Relaxed surfaces of SnInAgS3Se (Ima2)

Miller indices refer to the conventional cell with roughly a = 7.8 Å, b = 10.9 Å, c = 7.7 Å. A slab's termination, or an adsorbate's site, needn't be the most stable one. Unless it was free, the lattice is the bulk crystal's, which may come from another functional.

A (100) slab (6 Ag, 6 In, 18 S, 6 Se and 6 Sn atoms), relaxed in r2SCAN with the first 18 atoms held:
42
Lattice="7.725 0 0 0 10.9432 0 0 0 25.8776" pbc="T T F"
S 0.02 2.563 10.917
S 3.883 2.908 10.917
Sn 7.718 0 11.08
Sn 3.855 5.472 11.08
S 3.883 8.035 11.243
S 0.02 8.38 11.243
Se 5.829 0.017 13.02
Ag 3.632 1.612 13.02
Ag 7.495 3.859 13.02
Se 1.966 5.455 13.02
S 5.622 5.526 13.02
In 1.956 8.214 13.02
In 5.818 8.2 13.02
S 1.76 10.889 13.02
S 3.883 8.035 14.797
S 0.02 8.38 14.797
Sn 7.718 0 14.961
Sn 3.855 5.472 14.961
Sn 0.127 0.216 7.092
Sn 3.989 5.255 7.092
S 0.03 2.738 7.33
S 3.893 2.734 7.33
Se 2.078 5.51 9.043
Se 5.94 10.905 9.043
In 5.823 2.719 9.093
In 1.961 2.753 9.093
S 1.738 0.098 9.16
S 5.601 5.373 9.16
Ag 7.586 6.661 9.569
Ag 3.723 9.754 9.569
S 7.696 2.586 15.123
S 3.833 2.886 15.123
Ag 7.659 6.286 16.114
Ag 3.796 10.129 16.114
In 1.931 2.415 16.732
In 5.793 3.057 16.732
S 1.697 0.014 16.861
S 5.559 5.458 16.861
Se 2.209 5.939 17.078
Se 6.071 10.475 17.078
S 6.057 1.332 18.39
S 2.194 4.14 18.39

A (100) slab (6 Ag, 6 In, 18 S, 6 Se and 6 Sn atoms), relaxed in r2SCAN:
42
Lattice="7.725 0 0 0 10.9432 0 0 0 26.0409" pbc="T T F"
Sn 7.481 10.941 7.125
S 7.362 8.423 7.284
S 2.868 6.772 7.589
Se 2.539 4.966 8.847
In 1.691 8.366 9.036
S 1.649 10.94 9.029
Se 5.781 0.031 9.213
S 5.851 5.666 9.304
In 5.852 8.167 9.31
Ag 3.577 1.321 9.601
Ag 0.271 4.854 9.911
S 3.754 8.131 10.796
Sn 4.042 5.56 11.006
S 0.071 8.453 10.991
Sn 0.027 0.093 11.104
S 0.113 2.663 11.215
S 3.987 2.97 11.287
Se 5.872 0.047 13.02
S 1.824 0.116 13.02
In 2.036 2.8 13.02
In 5.937 2.847 13.02
Se 2.131 5.545 13.02
S 5.686 5.512 13.02
Ag 7.684 6.98 13.02
Ag 3.702 9.288 13.02
S 0.113 2.663 14.826
S 3.987 2.97 14.753
Sn 0.027 0.093 14.937
Sn 4.042 5.56 15.035
S 0.071 8.453 15.05
S 3.754 8.131 15.245
Ag 0.271 4.854 16.129
Ag 3.577 1.321 16.44
S 5.851 5.666 16.737
In 5.852 8.167 16.731
Se 5.781 0.031 16.828
In 1.691 8.366 17.005
S 1.649 10.94 17.012
Se 2.539 4.966 17.194
S 2.868 6.772 18.452
S 7.362 8.423 18.757
Sn 7.481 10.941 18.915

A (211) slab (8 Ag, 8 In, 24 S, 8 Se and 8 Sn atoms), relaxed in r2SCAN with the first 19 atoms held:
56
Lattice="7.7404 0 0 3.8808 12.8206 0 0 0 27.6319" pbc="T T F"
S 5.887 6.23 12.091
S 7.904 12.709 12.058
S 11.436 12.734 12.07
S 1.919 6.274 12.348
Ag 6.13 8.707 12.389
Sn 7.78 4.638 12.971
In 3.899 4.667 12.983
Sn 9.72 11.049 12.971
Ag 1.911 0.234 13.363
S 5.872 3.044 13.619
Se 1.943 2.91 13.821
Se 3.907 9.341 13.811
S 7.976 9.405 13.897
In 9.702 7.569 14.64
S 3.701 5.735 15.375
S 7.909 5.71 15.364
S 9.773 12.051 15.397
Ag 6.135 1.708 15.695
S 5.805 12.096 15.654
S 6.101 9.915 6.448
Se 8.159 10.361 7.118
In 5.793 8.361 8.274
S 1.93 0.208 8.642
S 7.558 6.622 8.572
S 4.009 6.659 8.698
S 5.81 0.449 8.945
Sn 7.765 11.614 9.404
Ag 2.181 2.319 9.737
Sn 5.811 5.362 9.759
In 3.938 11.766 9.757
Ag 9.567 7.249 9.99
S 5.854 9.979 10.249
Se 7.702 3.504 10.5
Se 9.724 9.916 10.491
S 4.094 3.573 10.578
In 5.763 1.677 11.233
Sn 3.887 10.471 16.246
Sn 1.971 4.073 16.251
In 7.794 10.519 16.257
Ag 5.859 5.699 16.765
Se 3.889 2.256 17.034
S 9.732 8.866 16.977
S 7.985 2.385 17.154
Se 5.679 8.697 17.285
In 1.932 0.552 17.987
Ag 3.613 7.062 17.971
S 3.946 11.633 18.618
S 2.193 5.116 18.663
S 7.55 11.55 18.677
S 5.861 5.085 19.175
Sn 3.963 3.38 19.366
In 7.601 3.253 19.506
Ag 9.611 12.686 19.453
Sn 5.714 9.995 19.66
S 1.952 2.008 20.287
Se 5.666 1.991 20.839

A (101) slab (8 Ag, 8 In, 24 S, 8 Se and 8 Sn atoms), relaxed in r2SCAN with the first 26 atoms held:
56
Lattice="7.7404 0 0 -0.0096 15.4808 0 0 0 25.3499" pbc="T T F"
S 4.019 3.796 11.348
S 4.014 11.537 11.348
S 7.551 3.814 11.369
S 7.546 11.554 11.369
Se 0.021 0.003 11.494
Sn 5.834 1.905 11.464
In 5.811 5.786 11.487
Se 0.016 7.743 11.494
Sn 5.83 9.645 11.464
In 5.806 13.526 11.487
S 4.09 0.024 11.599
S 4.086 7.764 11.599
Ag 1.906 3.552 12.675
Ag 1.901 11.292 12.675
S 5.887 1.776 14.085
S 5.867 5.984 14.106
S 5.882 9.516 14.085
S 5.862 13.724 14.106
Se 1.938 5.775 14.231
Sn 0.034 7.701 14.201
In 3.894 7.722 14.224
Se 1.933 13.516 14.231
Sn 0.03 15.442 14.201
In 3.889 15.462 14.224
S 1.919 1.706 14.336
S 1.914 9.446 14.336
S 2.001 2.255 8.327
S 1.883 10.118 8.292
S 2.337 5.679 8.434
Ag 4.1 7.484 8.459
S 2.236 13.527 8.57
Se 5.798 1.954 8.706
Se 5.594 9.598 8.698
S 5.863 13.271 8.735
S 5.911 5.568 8.77
Sn 3.89 3.829 8.861
In 0.171 3.895 8.861
Sn 3.846 11.641 8.871
In 0.293 11.976 8.907
Ag 2.233 0.3 9.881
Ag 2.101 8.498 10.141
Ag 6.246 3.897 15.61
Ag 5.784 11.687 15.68
Sn 2.289 5.328 16.76
S 0.169 7.77 16.774
In 1.618 9.935 16.81
Sn 1.88 13.467 16.807
S 0.096 15.426 16.802
In 1.974 1.811 16.86
S 3.623 15.304 16.981
S 3.361 7.55 17.08
Se 4.04 3.582 17.244
S 0.412 3.879 17.338
Ag 5.664 7.54 17.281
Se 3.64 11.518 17.347
S 0.047 11.815 17.307

A (010) slab (4 Ag, 4 In, 12 S, 4 Se and 4 Sn atoms), relaxed in r2SCAN with the first 13 atoms held:
28
Lattice="7.725 0 0 0 7.7606 0 0 0 23.7853" pbc="T T F"
Se 5.829 1.94 11.043
S 1.76 5.82 11.005
Sn 7.718 0 11.059
S 1.76 1.94 11.114
Sn 7.718 3.88 11.059
Se 5.829 5.82 11.076
Ag 3.632 5.82 12.672
S 0.02 0.163 13.623
S 0.02 3.717 13.623
In 1.956 1.94 13.788
In 5.818 1.94 13.802
S 3.883 0.163 13.968
S 3.883 3.717 13.968
Ag 0.097 1.94 7.911
S 3.824 4.049 7.903
S 3.824 7.592 7.903
S 7.722 4.197 8.437
In 5.521 5.82 8.444
S 7.722 7.444 8.437
In 2.143 5.82 8.454
Ag 3.612 1.94 9.296
Ag 7.684 5.82 15.148
Sn 3.911 3.925 16.407
Sn 3.911 7.715 16.407
S 5.644 1.94 16.526
Se 2.073 1.94 16.701
S 5.615 5.82 16.73
Se 2.099 5.82 16.908

A (112) slab (16 Ag, 16 In, 48 S, 16 Se and 16 Sn atoms), relaxed in r2SCAN with the first 44 atoms held:
112
Lattice="13.4157 0 0 4.4371 14.8313 0 0 0 27.5625" pbc="T T F"
Sn 2.245 1.318 11.419
In 3.348 5.039 11.448
In 10.067 5.046 11.444
Sn 4.463 8.734 11.419
In 5.567 12.454 11.448
In 12.286 12.461 11.444
Ag 11.39 0.647 11.568
Ag 13.608 8.063 11.568
S 1.167 3.616 12.087
S 3.385 11.032 12.087
Se 7.817 3.689 12.285
S 2.467 7.368 12.284
Se 10.035 11.104 12.285
S 4.685 14.784 12.284
S 8.893 7.198 12.388
S 11.112 14.614 12.388
Sn 6.708 6.032 13.068
Sn 8.926 13.447 13.068
S 3.323 0.86 13.768
S 4.522 4.894 13.794
S 5.541 8.276 13.768
S 6.741 12.31 13.794
Se 10.088 1.003 13.923
S 10.949 4.724 13.898
Se 12.307 8.419 13.923
S 13.168 12.139 13.898
Ag 13.223 3.769 14.188
Ag 15.441 11.184 14.188
Sn 8.952 3.33 14.716
In 3.36 7.058 14.741
In 10.056 7.051 14.746
Sn 11.171 10.745 14.716
In 5.578 14.473 14.741
In 12.275 14.466 14.746
Ag 4.682 2.659 14.865
Ag 6.901 10.075 14.865
S 7.874 5.628 15.384
S 10.093 13.043 15.384
S 6.956 1.965 15.582
Se 14.524 5.7 15.582
S 9.174 9.38 15.582
Se 16.743 13.116 15.582
S 13.383 1.794 15.686
S 15.601 9.21 15.686
S 4.613 1.562 6.81
S 6.832 8.978 6.81
S 10.767 0.644 7.043
S 12.985 8.059 7.043
Se 12.209 4.375 7.327
Se 14.428 11.791 7.327
Ag 14.947 7.262 8.182
Ag 17.165 14.678 8.182
In 3.399 2.822 8.325
In 10.158 2.855 8.277
In 5.618 10.237 8.325
In 12.376 10.27 8.277
Sn 11.285 6.799 8.362
Sn 13.503 14.215 8.362
Ag 7.49 7.334 8.485
Ag 9.708 14.75 8.485
S 7.979 1.622 8.672
S 10.197 9.038 8.672
S 9.177 5.496 8.924
S 11.396 12.912 8.924
Se 1.058 1.618 8.992
S 2.241 5.063 8.998
Se 3.277 9.033 8.992
S 4.459 12.479 8.998
Sn 13.422 3.967 9.731
Sn 15.64 11.383 9.731
S 11.255 2.886 10.575
S 12.341 6.208 10.563
Se 5.628 6.436 10.574
S 13.474 10.302 10.575
S 14.559 13.624 10.563
Se 7.846 13.852 10.574
S 4.292 2.704 10.717
S 6.51 10.12 10.717
Ag 6.657 1.695 10.766
Ag 8.876 9.11 10.766
Sn 11.199 0.566 16.419
Sn 13.417 7.981 16.419
S 10.085 2.835 17.066
Se 3.327 3.026 17.111
S 12.304 10.251 17.066
Se 5.546 10.441 17.111
S 11.198 6.896 17.165
S 13.416 14.311 17.165
S 4.267 6.811 17.262
S 6.485 14.227 17.262
Ag 11.796 4.535 17.747
Ag 6.74 6.344 17.68
Ag 14.014 11.951 17.747
Ag 8.958 13.759 17.68
In 0.965 1.646 17.976
In 7.796 1.76 17.957
In 3.183 9.061 17.976
In 10.015 9.175 17.957
Sn 2.247 5.316 18.183
Sn 4.466 12.731 18.183
S 12.327 0.178 18.752
S 14.546 7.593 18.752
S 7.152 4.054 18.883
S 9.37 11.47 18.883
S 13.76 3.841 19.024
S 15.979 11.257 19.024
Sn 4.935 3.166 19.13
Sn 7.153 10.582 19.13
Se 5.754 0.711 19.331
Se 7.972 8.126 19.331
S 3.596 4.773 20.293
S 5.814 12.188 20.293
